Relaxed crystal structures

Ba3B2N4 (Pnna), relaxed in r2SCAN:
{"group": "Pnna", "cell": {"a": 5.739, "b": 9.153, "c": 10.258}, "sites": [["Ba", "4c", 0.25, 0, 0.0918], ["Ba", "8e", 0.0757, 0.1452, 0.4013], ["B", "4c", 0.25, 0, 0.7732], ["B", "4d", 0.677, 0.25, 0.25], ["N", "8e", 0.06, 0.1104, 0.6853], ["N", "8e", 0.1581, 0.6375, 0.6534]]}

Tl2Ba3N4 (Pnna), relaxed in r2SCAN:
{"group": "Pnna", "cell": {"a": 6.5, "b": 11.597, "c": 10.198}, "sites": [["Ba", "4c", 0.25, 0, 0.0973], ["Ba", "8e", 0.1041, 0.1574, 0.4116], ["Tl", "4c", 0.25, 0, 0.7663], ["Tl", "4d", 0.6363, 0.25, 0.25], ["N", "8e", -0.018, 0.0909, 0.6601], ["N", "8e", 0.1127, 0.6491, 0.618]]}

Mg3Ga2N4 (P-3m1), relaxed in r2SCAN:
{"group": "P-3m1", "cell": {"a": 3.327, "c": 10.765}, "sites": [["Mg", "1a", 0, 0, 0], ["Mg", "2d", "1/3", "2/3", 0.4116], ["Ga", "2d", "1/3", "2/3", 0.7942], ["N", "2d", "1/3", "2/3", 0.1259], ["N", "2d", "1/3", "2/3", 0.6222]]}
